Relaxed structures: Fm-3m Ag(111) on P63/mmc LiO(11-20)

11 cells of Ag(111) on 2 of LiO(11-20), with [2-31] along [0001]; the film is strained by +4.6% and −2.2% in the plane and −0.7% along its normal. The learned potential PET-MAD placed the film on the substrate, for up to three pairs of terminations. DFT then relaxed up to 6 Å on each side of the interface, with the rest of the substrate held and the rest of the film rigid, and the same atoms of each slab alone.

The interface (Ag55Li88O88), relaxed in r2SCAN+rVV10:
231
Lattice="0 7.5624 0 -10.7403 0 0 0 0 40.32" pbc="T T F"
O -9.163 1.129 6.639
O -3.793 1.129 6.639
Li -7.5 1.89 6.588
Li -2.13 1.89 6.588
O -9.161 2.653 6.634
O -3.791 2.653 6.634
O -6.938 4.911 6.636
O -1.567 4.911 6.636
Li -8.604 5.669 6.589
Li -3.233 5.669 6.589
O -6.941 6.433 6.63
O -1.571 6.433 6.63
Li -5.371 0.001 6.796
Li -0.001 0.001 6.796
Li -10.738 3.781 6.799
Li -5.368 3.781 6.799
Li -8.059 0.004 8.104
Li -2.689 0.004 8.104
O -6.377 1.132 8.075
O -1.006 1.132 8.075
O -6.374 2.649 8.075
O -1.004 2.649 8.075
Li -8.053 3.78 8.106
Li -2.683 3.78 8.106
O -9.728 4.912 8.073
O -4.358 4.912 8.073
O -9.732 6.43 8.074
O -4.362 6.43 8.074
Li -9.923 1.892 8.177
Li -4.553 1.892 8.177
Li -6.184 5.673 8.176
Li -0.813 5.673 8.176
Li -5.374 0.002 9.739
Li -0.003 0.002 9.739
O -8.984 1.125 9.695
O -3.614 1.125 9.695
Li -7.198 1.89 9.676
Li -1.828 1.89 9.676
O -8.982 2.655 9.694
O -3.612 2.655 9.694
Li -5.371 3.781 9.739
Li -0.001 3.781 9.739
O -7.123 4.906 9.693
O -1.753 4.906 9.693
Li -8.912 5.672 9.676
Li -3.542 5.672 9.676
O -7.125 6.437 9.693
O -1.755 6.437 9.693
Li -8.055 0 11.223
Li -2.685 0 11.223
O -6.265 1.121 11.223
O -0.895 1.121 11.223
Li -9.845 1.891 11.223
Li -4.475 1.891 11.223
O -6.265 2.66 11.223
O -0.895 2.66 11.223
Li -8.055 3.781 11.223
Li -2.685 3.781 11.223
O -9.845 4.902 11.223
O -4.475 4.902 11.223
Li -6.265 5.672 11.223
Li -0.895 5.672 11.223
O -9.845 6.441 11.223
O -4.475 6.441 11.223
Li -5.37 0 12.773
Li 0 0 12.773
O -8.95 1.121 12.773
O -3.58 1.121 12.773
Li -7.16 1.891 12.773
Li -1.79 1.891 12.773
O -8.95 2.66 12.773
O -3.58 2.66 12.773
Li -5.37 3.781 12.773
Li 0 3.781 12.773
O -7.16 4.902 12.773
O -1.79 4.902 12.773
Li -8.95 5.672 12.773
Li -3.58 5.672 12.773
O -7.16 6.441 12.773
O -1.79 6.441 12.773
Li -8.055 0 14.324
Li -2.685 0 14.324
O -6.265 1.121 14.324
O -0.895 1.121 14.324
Li -9.845 1.891 14.324
Li -4.475 1.891 14.324
O -6.265 2.66 14.324
O -0.895 2.66 14.324
Li -8.055 3.781 14.324
Li -2.685 3.781 14.324
O -9.845 4.902 14.324
O -4.475 4.902 14.324
Li -6.265 5.672 14.324
Li -0.895 5.672 14.324
O -9.845 6.441 14.324
O -4.475 6.441 14.324
Li -5.37 0 15.874
Li 0 0 15.874
O -8.95 1.121 15.874
O -3.58 1.121 15.874
Li -7.16 1.891 15.874
Li -1.79 1.891 15.874
O -8.95 2.66 15.874
O -3.58 2.66 15.874
Li -5.37 3.781 15.874
Li 0 3.781 15.874
O -7.16 4.902 15.874
O -1.79 4.902 15.874
Li -8.95 5.672 15.874
Li -3.58 5.672 15.874
O -7.16 6.441 15.874
O -1.79 6.441 15.874
Li -8.055 0 17.424
Li -2.685 0 17.424
O -6.265 1.121 17.424
O -0.895 1.121 17.424
Li -9.845 1.891 17.424
Li -4.475 1.891 17.424
O -6.265 2.66 17.424
O -0.895 2.66 17.424
Li -8.055 3.781 17.424
Li -2.685 3.781 17.424
O -9.845 4.902 17.424
O -4.475 4.902 17.424
Li -6.265 5.672 17.424
Li -0.895 5.672 17.424
O -9.845 6.441 17.424
O -4.475 6.441 17.424
Li -5.371 0.01 18.947
O -8.976 1.121 18.95
O -3.602 2.659 18.948
Li -5.375 3.784 18.944
O -7.137 6.439 18.943
Li -0.002 7.554 18.948
O -3.603 1.128 18.963
Li -7.193 1.9 18.983
Li -1.817 1.887 18.985
O -8.977 2.652 18.968
Li -10.737 3.775 18.951
O -7.137 4.908 18.963
O -1.765 4.904 18.953
Li -8.922 5.66 18.985
Li -3.551 5.678 18.983
O -1.765 6.435 18.965
Li -9.901 1.875 20.487
Li -4.538 1.904 20.477
Li -2.687 3.782 20.545
Li -6.204 5.69 20.472
Li -0.833 5.653 20.484
Li -8.056 7.554 20.532
Li -2.684 0.006 20.581
O -6.328 1.14 20.564
O -0.974 1.119 20.576
O -0.959 2.641 20.579
O -6.341 2.664 20.565
Li -8.053 3.78 20.612
O -9.773 4.892 20.577
O -4.405 4.925 20.57
O -9.781 6.416 20.567
O -4.392 6.447 20.575
Li -10.731 3.745 21.942
Li -5.382 3.817 21.906
Li -5.351 7.561 21.935
Li -0.015 7.559 21.927
O -9.082 1.071 21.977
O -3.706 1.173 22.036
O -3.713 2.693 21.972
O -1.668 4.878 21.993
O -7.044 4.964 22.04
O -1.657 6.398 22.038
O -7.032 6.482 21.951
Li -7.351 1.811 22.098
Li -2.006 1.93 22.117
O -9.055 2.589 22.064
Li -3.366 5.649 22.112
Li -8.753 5.73 22.105
Ag -2.57 3.897 24.446
Ag -3.603 1.072 24.484
Ag -8.456 2.565 24.528
Ag -7.428 5.252 24.53
Ag -1.561 6.708 24.463
Ag -9.397 7.353 24.519
Ag -6.499 0.466 24.566
Ag -0.623 1.879 24.579
Ag -5.529 3.155 24.587
Ag -10.359 4.651 24.586
Ag -4.564 5.904 24.602
Ag -1.941 0.783 26.823
Ag -3.837 2.86 26.83
Ag -2.856 5.605 26.814
Ag -4.832 0.109 26.865
Ag -9.71 1.487 26.863
Ag -6.824 2.15 26.855
Ag -0.938 3.549 26.852
Ag -8.747 4.233 26.863
Ag -5.827 4.9 26.887
Ag -10.714 6.325 26.853
Ag -7.775 6.955 26.85
Ag -0.278 0.451 29.171
Ag -8.089 1.139 29.171
Ag -5.16 1.826 29.171
Ag -2.231 2.513 29.171
Ag -10.042 3.201 29.171
Ag -7.113 3.888 29.171
Ag -4.184 4.576 29.171
Ag -1.254 5.263 29.171
Ag -9.066 5.951 29.171
Ag -6.136 6.638 29.171
Ag -3.207 7.326 29.171
Ag -9.374 0.081 31.483
Ag -6.445 0.768 31.483
Ag -3.516 1.456 31.483
Ag -0.587 2.143 31.483
Ag -8.398 2.831 31.483
Ag -5.469 3.518 31.483
Ag -2.54 4.206 31.483
Ag -10.351 4.893 31.483
Ag -7.422 5.581 31.483
Ag -4.492 6.268 31.483
Ag -1.563 6.956 31.483
Ag -4.8 0.387 33.813
Ag -1.87 1.074 33.813
Ag -9.681 1.762 33.813
Ag -6.752 2.449 33.813
Ag -3.823 3.137 33.813
Ag -0.894 3.824 33.813
Ag -8.705 4.512 33.813
Ag -5.776 5.199 33.813
Ag -2.847 5.887 33.813
Ag -10.658 6.574 33.813
Ag -7.729 7.262 33.813

The strained slab of Fm-3m Ag(111) alone (Ag55), relaxed in r2SCAN+rVV10:
55
Lattice="0 7.5624 0 -10.7403 0 0 0 0 22.4" pbc="T T F"
Ag -6.477 0.471 6.553
Ag -3.547 1.159 6.555
Ag -0.617 1.845 6.553
Ag -8.43 2.534 6.553
Ag -5.501 3.221 6.554
Ag -2.57 3.909 6.553
Ag -10.383 4.595 6.552
Ag -7.452 5.284 6.553
Ag -4.526 5.971 6.553
Ag -1.594 6.659 6.554
Ag -9.405 7.346 6.553
Ag -4.83 0.087 8.886
Ag -1.901 0.775 8.886
Ag -9.711 1.462 8.886
Ag -6.783 2.149 8.886
Ag -3.853 2.838 8.886
Ag -0.924 3.524 8.886
Ag -8.736 4.212 8.886
Ag -5.806 4.899 8.886
Ag -2.877 5.588 8.886
Ag -10.688 6.275 8.886
Ag -7.759 6.962 8.887
Ag -0.256 0.397 11.206
Ag -8.067 1.085 11.206
Ag -5.138 1.772 11.206
Ag -2.209 2.46 11.206
Ag -10.02 3.147 11.206
Ag -7.091 3.835 11.206
Ag -4.162 4.522 11.206
Ag -1.233 5.21 11.206
Ag -9.044 5.897 11.206
Ag -6.115 6.585 11.206
Ag -3.185 7.272 11.206
Ag -9.352 0.027 13.517
Ag -6.423 0.715 13.517
Ag -3.494 1.402 13.517
Ag -0.565 2.09 13.517
Ag -8.376 2.777 13.517
Ag -5.447 3.465 13.517
Ag -2.518 4.152 13.517
Ag -10.329 4.84 13.517
Ag -7.4 5.527 13.517
Ag -4.471 6.215 13.517
Ag -1.541 6.902 13.517
Ag -4.778 0.333 15.848
Ag -1.849 1.021 15.848
Ag -9.66 1.708 15.848
Ag -6.731 2.396 15.848
Ag -3.801 3.083 15.848
Ag -0.872 3.771 15.848
Ag -8.683 4.458 15.848
Ag -5.754 5.146 15.848
Ag -2.825 5.833 15.848
Ag -10.636 6.521 15.848
Ag -7.707 7.208 15.848
